Relaxed structures from a DFT study of 2,2,6,6-tetramethyl-3,5-heptanedione (enol) adsorbed on hydroxylated monoclinic HfO2(-111), with 2.3 terminal OH and 2.3 bridging OH per nm²

They can include metastable forms and reference structures, such as a clean host or a free molecule. Learned potentials proposed many of the starting structures, and made any amorphous part.

A slab (C11H36Hf48O106), relaxed in r2SCAN+rVV10 with the first 60 atoms held:
201
Lattice="14.5298 0 0 -5.9445 12.018 0 0 0 35" pbc="T T F"
H 2.377 3.76 5
H 9.642 3.76 5
H -0.596 9.769 5
H 6.669 9.769 5
O 3.038 3.335 5.553
O 10.303 3.335 5.553
O 0.065 9.344 5.553
O 7.33 9.344 5.553
H 4.508 4.306 5.786
H 11.773 4.306 5.786
H 1.536 10.315 5.786
H 8.801 10.315 5.786
O -1.937 4.688 6.192
O 5.328 4.688 6.192
O -4.909 10.697 6.192
O 2.356 10.697 6.192
O 6.383 1.025 6.715
O 13.647 1.025 6.715
O 3.41 7.034 6.715
O 10.675 7.034 6.715
O 0.897 4.344 6.889
O 8.162 4.344 6.889
O -2.075 10.353 6.889
O 5.19 10.353 6.889
O 2.512 0.836 7.306
O 9.777 0.836 7.306
Hf -0.877 3.189 7.261
Hf 6.388 3.189 7.261
O -0.461 6.845 7.306
O 6.804 6.845 7.306
Hf -3.849 9.198 7.261
Hf 3.416 9.198 7.261
Hf 4.537 0.309 7.466
Hf 11.802 0.309 7.466
O 4.497 2.43 7.526
O 11.762 2.43 7.526
Hf 2.509 2.982 7.482
Hf 9.774 2.982 7.482
Hf 1.565 6.318 7.466
Hf 8.83 6.318 7.466
O 1.525 8.439 7.526
O 8.79 8.439 7.526
Hf -0.463 8.991 7.482
Hf 6.802 8.991 7.482
Hf 0.645 0.096 7.785
Hf 7.91 0.096 7.785
Hf -2.327 6.104 7.785
Hf 4.938 6.104 7.785
O 3.116 4.888 8.185
O 10.381 4.888 8.185
O 0.143 10.897 8.185
O 7.408 10.897 8.185
O 0.657 2.218 8.376
O 7.922 2.218 8.376
O -2.315 8.227 8.376
O 4.95 8.227 8.376
O -1.284 4.466 8.727
O 5.981 4.466 8.727
O -4.257 10.475 8.727
O 3.008 10.475 8.727
O 4.596 0.516 9.431
O 11.852 0.512 9.432
O 1.621 6.523 9.436
O 8.883 6.522 9.432
O 2.805 2.795 9.795
O 10.069 2.79 9.784
O -0.163 8.795 9.788
O 7.099 8.796 9.783
O 0.327 0.156 9.943
O 7.593 0.157 9.934
O -2.645 6.162 9.938
O 4.623 6.162 9.938
Hf 2.761 4.939 10.302
Hf 10.03 4.935 10.293
Hf -0.206 10.941 10.292
Hf 7.06 10.944 10.292
Hf 8.184 2.099 10.543
Hf -2.051 8.108 10.536
Hf 5.215 8.107 10.541
Hf 0.92 2.107 10.58
O 0.879 4.227 10.617
O 8.146 4.227 10.617
O -2.092 10.238 10.604
O 5.176 10.235 10.618
O -1.088 2.583 10.681
O 6.178 2.59 10.676
Hf 6.137 4.715 10.749
O -4.059 8.595 10.669
O 3.211 8.596 10.677
Hf -4.1 10.724 10.745
Hf 3.167 10.726 10.747
Hf -1.123 4.707 10.758
Hf 4.298 1.879 10.979
Hf 11.559 1.876 10.98
Hf 1.334 7.886 10.991
Hf 8.592 7.888 10.981
O 2.439 0.653 11.341
O 9.696 0.653 11.35
O -0.54 6.656 11.352
O 6.73 6.659 11.352
O 4.254 4.033 11.516
O 11.519 4.028 11.503
O 1.29 10.044 11.498
O 8.547 10.034 11.503
O 5.449 0.286 11.841
O 12.705 0.286 11.841
O 9.736 6.299 11.844
O 2.481 6.294 11.862
O 1.039 2.337 12.616
O 8.3 2.323 12.576
O 5.338 8.332 12.572
O -1.932 8.35 12.563
O -0.857 4.571 12.944
O 6.404 4.592 12.92
O -3.835 10.591 12.912
O 3.434 10.61 12.918
O 3.953 1.924 13.074
O 11.195 1.924 13.076
O 8.236 7.933 13.083
O 0.98 7.955 13.075
Hf 2.116 0.701 13.485
Hf 9.384 0.708 13.509
Hf -0.872 6.717 13.486
Hf 6.417 6.713 13.502
O 9.816 4.378 13.735
O -0.408 10.385 13.741
O 6.854 10.379 13.739
Hf 5.502 0.492 13.802
Hf 12.764 0.491 13.802
Hf 4.538 3.826 13.793
Hf 11.814 3.822 13.787
O 2.549 4.383 13.814
Hf 2.536 6.521 13.838
Hf 9.79 6.501 13.807
Hf 1.579 9.841 13.8
Hf 8.844 9.836 13.798
Hf 7.931 3.627 14.033
O -2.726 5.968 13.988
O 4.561 5.965 14.013
Hf -2.301 9.64 14.031
Hf 4.966 9.643 14.022
O -5.69 11.966 14.006
O 1.578 11.98 14.01
Hf 0.658 3.629 14.173
O -1.132 2.438 14.393
O 6.153 2.474 14.412
O -4.084 8.479 14.409
O 3.198 8.496 14.403
O 0.657 5.839 14.504
O 7.943 5.793 14.582
O -2.28 11.79 14.562
O 4.978 11.801 14.574
O 1.816 2.034 15.07
O 9 2.131 15.102
O -1.245 8.137 15.092
O 6.025 8.142 15.099
H 2.636 2.445 15.457
H 9.827 2.522 15.49
H -0.413 8.519 15.48
H 6.854 8.529 15.489
O 4.023 3.402 15.739
O 11.269 3.474 15.722
O 1.038 9.443 15.729
O 8.301 9.47 15.737
H 4.72 2.917 16.19
H 11.947 3.011 16.221
H 1.508 5.563 16.16
H 1.697 8.961 16.236
H 8.976 9.011 16.245
O 0.708 4.045 16.436
O 2.305 6.101 16.437
H 5.127 6.06 16.436
H -0.157 1.551 16.551
H 3.7 8.11 16.809
H 2.21 1.181 17.402
H 13.224 2.475 17.54
C 5.186 5.945 17.517
C -0.437 1.813 17.57
C 1.186 3.736 17.566
C 2.747 5.648 17.605
H 5.37 4.896 17.755
H 6.022 6.546 17.879
C 3.695 7.929 17.884
H 13.805 0.906 18.105
C 2.177 4.546 18.186
C 3.89 6.437 18.191
C 0.716 2.487 18.304
H 2.759 8.301 18.31
H 4.518 8.493 18.326
C 1.9 1.505 18.396
H 2.757 1.946 18.907
H 1.581 0.626 18.961
H 2.545 4.244 19.152
C 0.256 2.876 19.719
H -0.538 3.625 19.684
C 3.999 6.233 19.703
H 4.248 5.203 19.961
H 4.802 6.866 20.084
H -0.138 1.986 20.215
H 3.075 6.51 20.216
H 1.069 3.265 20.331

A slab (C11H36Hf48O106), relaxed in r2SCAN+rVV10 with the first 60 atoms held:
201
Lattice="14.5298 0 0 -5.9445 12.018 0 0 0 35" pbc="T T F"
H 2.377 3.76 5
H 9.642 3.76 5
H -0.596 9.769 5
H 6.669 9.769 5
O 3.038 3.335 5.553
O 10.303 3.335 5.553
O 0.065 9.344 5.553
O 7.33 9.344 5.553
H 4.508 4.306 5.786
H 11.773 4.306 5.786
H 1.536 10.315 5.786
H 8.801 10.315 5.786
O -1.937 4.688 6.192
O 5.328 4.688 6.192
O -4.909 10.697 6.192
O 2.356 10.697 6.192
O 6.383 1.025 6.715
O 13.647 1.025 6.715
O 3.41 7.034 6.715
O 10.675 7.034 6.715
O 0.897 4.344 6.889
O 8.162 4.344 6.889
O -2.075 10.353 6.889
O 5.19 10.353 6.889
O 2.512 0.836 7.306
O 9.777 0.836 7.306
Hf -0.877 3.189 7.261
Hf 6.388 3.189 7.261
O -0.461 6.845 7.306
O 6.804 6.845 7.306
Hf -3.849 9.198 7.261
Hf 3.416 9.198 7.261
Hf 4.537 0.309 7.466
Hf 11.802 0.309 7.466
O 4.497 2.43 7.526
O 11.762 2.43 7.526
Hf 2.509 2.982 7.482
Hf 9.774 2.982 7.482
Hf 1.565 6.318 7.466
Hf 8.83 6.318 7.466
O 1.525 8.439 7.526
O 8.79 8.439 7.526
Hf -0.463 8.991 7.482
Hf 6.802 8.991 7.482
Hf 0.645 0.096 7.785
Hf 7.91 0.096 7.785
Hf -2.327 6.104 7.785
Hf 4.938 6.104 7.785
O 3.116 4.888 8.185
O 10.381 4.888 8.185
O 0.143 10.897 8.185
O 7.408 10.897 8.185
O 0.657 2.218 8.376
O 7.922 2.218 8.376
O -2.315 8.227 8.376
O 4.95 8.227 8.376
O -1.284 4.466 8.727
O 5.981 4.466 8.727
O -4.257 10.475 8.727
O 3.008 10.475 8.727
O 4.596 0.516 9.431
O 11.852 0.512 9.432
O 1.622 6.523 9.436
O 8.883 6.522 9.432
O 2.805 2.795 9.794
O 10.069 2.79 9.784
O -0.163 8.795 9.788
O 7.1 8.796 9.783
O 0.327 0.156 9.943
O 7.593 0.157 9.934
O -2.645 6.162 9.938
O 4.623 6.162 9.938
Hf 2.761 4.939 10.302
Hf 10.03 4.935 10.293
Hf -0.206 10.941 10.292
Hf 7.06 10.944 10.292
Hf 8.185 2.099 10.543
Hf -2.051 8.108 10.536
Hf 5.215 8.107 10.541
Hf 0.92 2.107 10.58
O 0.879 4.228 10.616
O 8.146 4.227 10.617
O -2.092 10.238 10.604
O 5.176 10.235 10.617
O -1.088 2.584 10.681
O 6.178 2.59 10.676
Hf 6.138 4.715 10.749
O -4.058 8.595 10.669
O 3.211 8.596 10.677
Hf -4.1 10.724 10.745
Hf 3.167 10.727 10.746
Hf -1.123 4.707 10.758
Hf 4.298 1.879 10.979
Hf 11.559 1.876 10.98
Hf 1.335 7.886 10.991
Hf 8.592 7.888 10.981
O 2.438 0.653 11.341
O 9.696 0.654 11.35
O -0.54 6.657 11.352
O 6.731 6.659 11.351
O 4.254 4.033 11.515
O 11.519 4.028 11.503
O 1.29 10.044 11.498
O 8.547 10.034 11.502
O 5.449 0.286 11.841
O 12.705 0.286 11.84
O 9.737 6.298 11.844
O 2.481 6.294 11.863
O 1.04 2.338 12.616
O 8.302 2.324 12.576
O 5.338 8.332 12.572
O -1.933 8.35 12.563
O -0.857 4.571 12.944
O 6.405 4.592 12.92
O -3.835 10.591 12.912
O 3.434 10.61 12.918
O 3.953 1.924 13.074
O 11.195 1.924 13.075
O 8.236 7.933 13.083
O 0.98 7.956 13.075
Hf 2.116 0.701 13.485
Hf 9.384 0.708 13.509
Hf -0.872 6.718 13.485
Hf 6.417 6.713 13.502
O 9.817 4.379 13.738
O -0.408 10.386 13.741
O 6.854 10.379 13.738
Hf 5.501 0.492 13.802
Hf 12.765 0.491 13.801
Hf 4.538 3.826 13.794
Hf 11.814 3.822 13.787
O 2.55 4.383 13.815
Hf 2.537 6.522 13.839
Hf 9.791 6.501 13.807
Hf 1.579 9.842 13.8
Hf 8.844 9.836 13.798
Hf 7.932 3.627 14.033
O -2.725 5.968 13.989
O 4.562 5.965 14.012
Hf -2.301 9.64 14.031
Hf 4.966 9.644 14.021
O -5.69 11.966 14.004
O 1.578 11.981 14.009
Hf 0.659 3.63 14.173
O -1.129 2.437 14.393
O 6.154 2.473 14.411
O -4.084 8.479 14.41
O 3.198 8.496 14.402
O 0.658 5.84 14.504
O 7.944 5.794 14.582
O -2.281 11.79 14.562
O 4.978 11.801 14.574
O 1.81 2.034 15.072
O 8.999 2.131 15.102
O -1.245 8.137 15.092
O 6.025 8.143 15.099
H 2.63 2.442 15.461
H 9.828 2.521 15.49
H -0.413 8.519 15.48
H 6.854 8.53 15.488
O 4.024 3.4 15.738
O 11.274 3.465 15.722
O 1.039 9.444 15.729
O 8.3 9.47 15.737
H 4.723 2.916 16.19
H 11.953 2.994 16.212
H 1.526 5.551 16.161
H 1.699 8.963 16.236
H 8.975 9.009 16.244
O 0.712 4.053 16.439
O 2.325 6.09 16.43
H 5.145 6.054 16.421
H -0.301 1.663 16.588
H 3.716 8.101 16.805
H 2.083 1.152 17.352
C 5.208 5.934 17.501
C -0.524 1.904 17.625
C 1.181 3.748 17.575
C 2.767 5.64 17.599
H 13.163 2.599 17.657
H 5.393 4.885 17.735
H 6.045 6.534 17.862
C 3.72 7.918 17.88
H 13.711 0.992 18.147
C 2.187 4.546 18.187
C 3.914 6.425 18.182
C 0.686 2.516 18.323
H 2.788 8.29 18.315
H 4.548 8.479 18.316
C 1.832 1.486 18.359
H 2.728 1.894 18.83
H 1.504 0.621 18.941
H 2.551 4.246 19.155
C 4.029 6.217 19.693
C 0.295 2.902 19.759
H -0.454 3.696 19.766
H 4.279 5.186 19.946
H 4.834 6.848 20.072
H 3.108 6.493 20.21
H -0.134 2.027 20.251
H 1.148 3.229 20.353

A slab (C11H36Hf48O106), relaxed in r2SCAN+rVV10 with the first 60 atoms held:
201
Lattice="14.5298 0 0 -5.9445 12.018 0 0 0 35" pbc="T T F"
H 2.377 3.76 5
H 9.642 3.76 5
H -0.596 9.769 5
H 6.669 9.769 5
O 3.038 3.335 5.553
O 10.303 3.335 5.553
O 0.065 9.344 5.553
O 7.33 9.344 5.553
H 4.508 4.306 5.786
H 11.773 4.306 5.786
H 1.536 10.315 5.786
H 8.801 10.315 5.786
O -1.937 4.688 6.192
O 5.328 4.688 6.192
O -4.909 10.697 6.192
O 2.356 10.697 6.192
O 6.383 1.025 6.715
O 13.647 1.025 6.715
O 3.41 7.034 6.715
O 10.675 7.034 6.715
O 0.897 4.344 6.889
O 8.162 4.344 6.889
O -2.075 10.353 6.889
O 5.19 10.353 6.889
O 2.512 0.836 7.306
O 9.777 0.836 7.306
Hf -0.877 3.189 7.261
Hf 6.388 3.189 7.261
O -0.461 6.845 7.306
O 6.804 6.845 7.306
Hf -3.849 9.198 7.261
Hf 3.416 9.198 7.261
Hf 4.537 0.309 7.466
Hf 11.802 0.309 7.466
O 4.497 2.43 7.526
O 11.762 2.43 7.526
Hf 2.509 2.982 7.482
Hf 9.774 2.982 7.482
Hf 1.565 6.318 7.466
Hf 8.83 6.318 7.466
O 1.525 8.439 7.526
O 8.79 8.439 7.526
Hf -0.463 8.991 7.482
Hf 6.802 8.991 7.482
Hf 0.645 0.096 7.785
Hf 7.91 0.096 7.785
Hf -2.327 6.104 7.785
Hf 4.938 6.104 7.785
O 3.116 4.888 8.185
O 10.381 4.888 8.185
O 0.143 10.897 8.185
O 7.408 10.897 8.185
O 0.657 2.218 8.376
O 7.922 2.218 8.376
O -2.315 8.227 8.376
O 4.95 8.227 8.376
O -1.284 4.466 8.727
O 5.981 4.466 8.727
O -4.257 10.475 8.727
O 3.008 10.475 8.727
O 4.589 0.513 9.433
O 11.86 0.52 9.431
O 1.62 6.521 9.434
O 8.882 6.517 9.431
O 2.808 2.791 9.789
O 10.069 2.792 9.795
O -0.165 8.794 9.784
O 7.097 8.797 9.782
O 0.328 0.16 9.931
O 7.593 0.156 9.947
O -2.641 6.161 9.937
O 4.62 6.161 9.937
Hf 2.768 4.934 10.295
Hf 10.029 4.931 10.293
Hf -0.205 10.944 10.293
Hf 7.055 10.947 10.291
Hf 0.92 2.101 10.542
Hf -2.049 8.107 10.543
Hf 5.211 8.108 10.536
Hf 8.186 2.108 10.594
O 0.881 4.229 10.616
O 8.145 4.226 10.62
O -2.089 10.232 10.617
O 5.171 10.238 10.603
O -1.086 2.591 10.676
O 6.179 2.583 10.691
O -4.054 8.596 10.672
O 3.205 8.594 10.671
Hf -4.098 10.727 10.745
Hf 3.163 10.722 10.745
Hf -1.128 4.715 10.753
Hf 6.143 4.707 10.756
Hf 4.295 1.875 10.987
Hf 11.564 1.883 10.983
Hf 1.325 7.884 10.985
Hf 8.595 7.895 10.97
O 2.429 0.651 11.349
O 9.707 0.65 11.344
O 6.725 6.656 11.347
O -0.535 6.658 11.357
O 4.262 4.03 11.509
O 11.518 4.033 11.515
O 1.28 10.032 11.505
O 8.553 10.051 11.485
O 5.434 0.278 11.846
O 12.711 0.29 11.843
O 2.477 6.295 11.847
O 9.746 6.295 11.837
O 1.036 2.328 12.575
O 8.322 2.34 12.628
O -1.931 8.329 12.577
O 5.338 8.349 12.562
O -0.86 4.589 12.926
O -3.837 10.594 12.914
O 3.436 10.59 12.907
O 6.42 4.586 12.96
O 8.248 7.969 13.046
O 3.919 1.923 13.077
O 11.216 1.927 13.082
O 0.975 7.93 13.086
Hf 2.116 0.703 13.502
Hf 9.383 0.697 13.477
Hf -0.848 6.708 13.513
Hf 6.408 6.728 13.483
O 6.857 10.387 13.734
Hf 5.498 0.488 13.807
Hf 12.765 0.494 13.806
Hf 4.556 3.813 13.8
Hf 11.805 3.823 13.815
O 2.561 4.373 13.751
O 9.815 4.379 13.815
Hf 2.536 6.496 13.808
Hf 9.809 6.522 13.791
Hf 1.582 9.832 13.799
Hf 8.841 9.841 13.793
O -0.409 10.37 13.771
Hf 0.67 3.625 14.036
O -2.707 5.961 14.01
O 4.554 5.966 14.002
Hf -2.305 9.632 14.032
Hf 4.965 9.643 14.029
O -5.689 11.98 14.003
O 1.582 11.963 13.982
Hf 7.918 3.676 14.179
O 6.129 2.42 14.354
O -1.109 2.472 14.417
O -4.08 8.483 14.415
O 3.192 8.476 14.406
O 7.967 5.884 14.502
O 0.687 5.79 14.578
O -2.303 11.79 14.555
O 4.982 11.789 14.561
O 9.06 2.027 15.12
O 1.738 2.123 15.104
O -1.242 8.13 15.107
O 6.031 8.144 15.09
H 9.874 2.449 15.517
H 2.563 2.509 15.495
H -0.414 8.508 15.499
H 6.862 8.529 15.481
O 11.274 3.403 15.748
O 4.032 3.469 15.743
O 1.064 9.444 15.741
O 8.298 9.458 15.726
H 7.98 1.569 16.219
H 11.962 2.951 16.244
H 1.744 8.97 16.227
H 8.966 8.994 16.238
H 4.705 3.039 16.282
O 7.605 3.873 16.305
H 5.712 6.066 16.641
H 8.217 6.284 16.687
H -0.34 11.184 16.658
O 7.402 0.949 16.77
H 4.305 0.353 16.994
C -0.935 11.664 17.438
C 7.104 3.901 17.459
C 6.665 1.434 17.727
C 5.726 5.912 17.72
C 8.231 6.111 17.761
H -1.517 10.883 17.935
H 4.857 5.311 17.994
H 9.178 5.634 18.026
C 6.544 2.762 18.086
C 7.038 5.246 18.18
H 5.64 6.893 18.195
H 1.586 10.916 18.164
H 8.172 7.073 18.275
C 5.925 0.331 18.468
H 5.989 2.949 18.989
C 1.009 11.334 18.988
H 4.31 1.547 19.29
H 0.486 10.519 19.492
C 5.075 0.846 19.627
C 7.031 5.104 19.705
H 1.692 11.797 19.704
H 4.566 0 20.091
H 7.88 4.515 20.058
H 6.114 4.649 20.081
H 7.1 6.098 20.15
H 5.682 1.329 20.396

A slab (C11H36Hf48O106), relaxed in r2SCAN+rVV10 with the first 60 atoms held:
201
Lattice="14.5298 0 0 -5.9445 12.018 0 0 0 35" pbc="T T F"
H 2.377 3.76 5
H 9.642 3.76 5
H -0.596 9.769 5
H 6.669 9.769 5
O 3.038 3.335 5.553
O 10.303 3.335 5.553
O 0.065 9.344 5.553
O 7.33 9.344 5.553
H 4.508 4.306 5.786
H 11.773 4.306 5.786
H 1.536 10.315 5.786
H 8.801 10.315 5.786
O -1.937 4.688 6.192
O 5.328 4.688 6.192
O -4.909 10.697 6.192
O 2.356 10.697 6.192
O 6.383 1.025 6.715
O 13.647 1.025 6.715
O 3.41 7.034 6.715
O 10.675 7.034 6.715
O 0.897 4.344 6.889
O 8.162 4.344 6.889
O -2.075 10.353 6.889
O 5.19 10.353 6.889
O 2.512 0.836 7.306
O 9.777 0.836 7.306
Hf -0.877 3.189 7.261
Hf 6.388 3.189 7.261
O -0.461 6.845 7.306
O 6.804 6.845 7.306
Hf -3.849 9.198 7.261
Hf 3.416 9.198 7.261
Hf 4.537 0.309 7.466
Hf 11.802 0.309 7.466
O 4.497 2.43 7.526
O 11.762 2.43 7.526
Hf 2.509 2.982 7.482
Hf 9.774 2.982 7.482
Hf 1.565 6.318 7.466
Hf 8.83 6.318 7.466
O 1.525 8.439 7.526
O 8.79 8.439 7.526
Hf -0.463 8.991 7.482
Hf 6.802 8.991 7.482
Hf 0.645 0.096 7.785
Hf 7.91 0.096 7.785
Hf -2.327 6.104 7.785
Hf 4.938 6.104 7.785
O 3.116 4.888 8.185
O 10.381 4.888 8.185
O 0.143 10.897 8.185
O 7.408 10.897 8.185
O 0.657 2.218 8.376
O 7.922 2.218 8.376
O -2.315 8.227 8.376
O 4.95 8.227 8.376
O -1.284 4.466 8.727
O 5.981 4.466 8.727
O -4.257 10.475 8.727
O 3.008 10.475 8.727
O 4.593 0.51 9.431
O 11.855 0.511 9.429
O 1.623 6.527 9.439
O 8.884 6.531 9.43
O 2.805 2.787 9.783
O 10.064 2.788 9.775
O -0.155 8.795 9.804
O 7.099 8.804 9.794
O 7.594 0.149 9.94
O 0.33 0.154 9.934
O -2.645 6.169 9.931
O 4.62 6.166 9.952
Hf 2.762 4.938 10.303
Hf 10.023 4.939 10.289
Hf -0.204 10.94 10.293
Hf 7.06 10.944 10.291
Hf 0.92 2.099 10.54
Hf 8.183 2.101 10.537
Hf -2.05 8.109 10.539
O 0.877 4.218 10.611
O 8.141 4.23 10.604
Hf 5.217 8.117 10.593
O -2.089 10.238 10.61
O 5.171 10.242 10.606
O -1.088 2.583 10.663
O 6.178 2.588 10.671
Hf -1.132 4.711 10.744
Hf 6.135 4.72 10.75
O -4.056 8.601 10.675
O 3.209 8.589 10.72
Hf -4.098 10.725 10.746
Hf 3.179 10.72 10.755
Hf 4.298 1.878 10.974
Hf 11.562 1.887 10.965
Hf 1.332 7.859 11.019
Hf 8.591 7.896 10.984
O 9.702 0.654 11.347
O 2.438 0.651 11.351
O -0.548 6.653 11.355
O 6.732 6.665 11.352
O 4.252 4.021 11.507
O 11.512 4.037 11.479
O 1.294 10.037 11.521
O 8.551 10.049 11.51
O 5.447 0.292 11.838
O 12.712 0.29 11.837
O 9.737 6.301 11.84
O 2.427 6.25 11.877
O 1.019 2.306 12.577
O 8.321 2.343 12.565
O -1.939 8.336 12.572
O 5.387 8.392 12.611
O -0.892 4.559 12.898
O 6.411 4.581 12.907
O -3.82 10.598 12.922
O 3.46 10.633 12.968
O 3.947 1.922 13.078
O 11.223 1.962 13.051
O 0.946 7.912 13.12
O 8.261 7.949 13.082
Hf 2.132 0.7 13.507
Hf 9.398 0.732 13.494
Hf -0.871 6.702 13.493
Hf 6.391 6.736 13.498
O 9.82 4.386 13.725
Hf 1.549 9.89 13.748
O -0.421 10.396 13.705
Hf 5.495 0.51 13.798
Hf 12.802 0.536 13.791
Hf 4.566 3.82 13.79
Hf 11.796 3.842 13.794
O 2.548 4.319 13.778
Hf 9.782 6.511 13.802
Hf 8.865 9.838 13.814
O 6.887 10.426 13.81
Hf 2.469 6.375 13.887
Hf 0.629 3.587 14.047
Hf 7.935 3.643 14.025
O 4.54 5.941 13.96
O -2.727 5.975 14.002
Hf -2.301 9.631 14.034
O -5.662 11.983 14.002
O 1.57 12.004 13.977
O 3.207 8.442 14.159
Hf 5.033 9.741 14.168
O -1.118 2.476 14.447
O 6.161 2.47 14.395
O -4.063 8.482 14.416
O 5.032 11.908 14.542
O 0.6 5.703 14.553
O 7.948 5.792 14.557
O -2.278 11.798 14.58
O 1.732 2.101 15.107
O 8.997 2.14 15.095
O -1.224 8.134 15.099
O 6.113 8.095 15.074
H 3.229 8.256 15.126
H 2.558 2.487 15.495
H 9.821 2.527 15.495
H -0.392 8.508 15.478
H 6.915 8.456 15.526
O 4.051 3.436 15.732
O 11.257 3.47 15.727
O 1.104 9.49 15.678
O 8.363 9.474 15.756
O 2.84 6.932 16.104
O 4.201 9.681 16.126
H 4.728 2.965 16.225
H 11.924 3.019 16.252
H 9.052 9.031 16.259
H 1.679 9.257 16.411
H 9.871 0.095 16.821
H 2.232 4.534 16.76
H 6.197 11.051 16.931
H 0.741 5.449 17.087
C 2.919 7.148 17.346
C 4.045 9.468 17.378
C 1.627 4.999 17.539
C 3.442 8.334 17.932
C 3.753 11.867 17.867
C 6.03 10.819 17.982
H 2.679 11.731 18.018
H 4.316 4.96 18.056
H 1.312 4.219 18.234
H 6.618 9.932 18.225
C 2.447 6.042 18.298
C 4.537 10.607 18.275
H 10.022 0.693 18.48
H 6.403 11.653 18.581
C 3.712 5.374 18.866
H 3.397 8.338 19.007
H 0.745 7.181 19.052
H 4.32 6.082 19.433
C 1.59 6.607 19.44
H 3.421 4.558 19.531
C 4.347 10.356 19.769
H 1.192 5.776 20.026
H 3.294 10.236 20.031
H 2.154 7.244 20.121
H 4.896 9.475 20.108
H 4.728 11.216 20.323
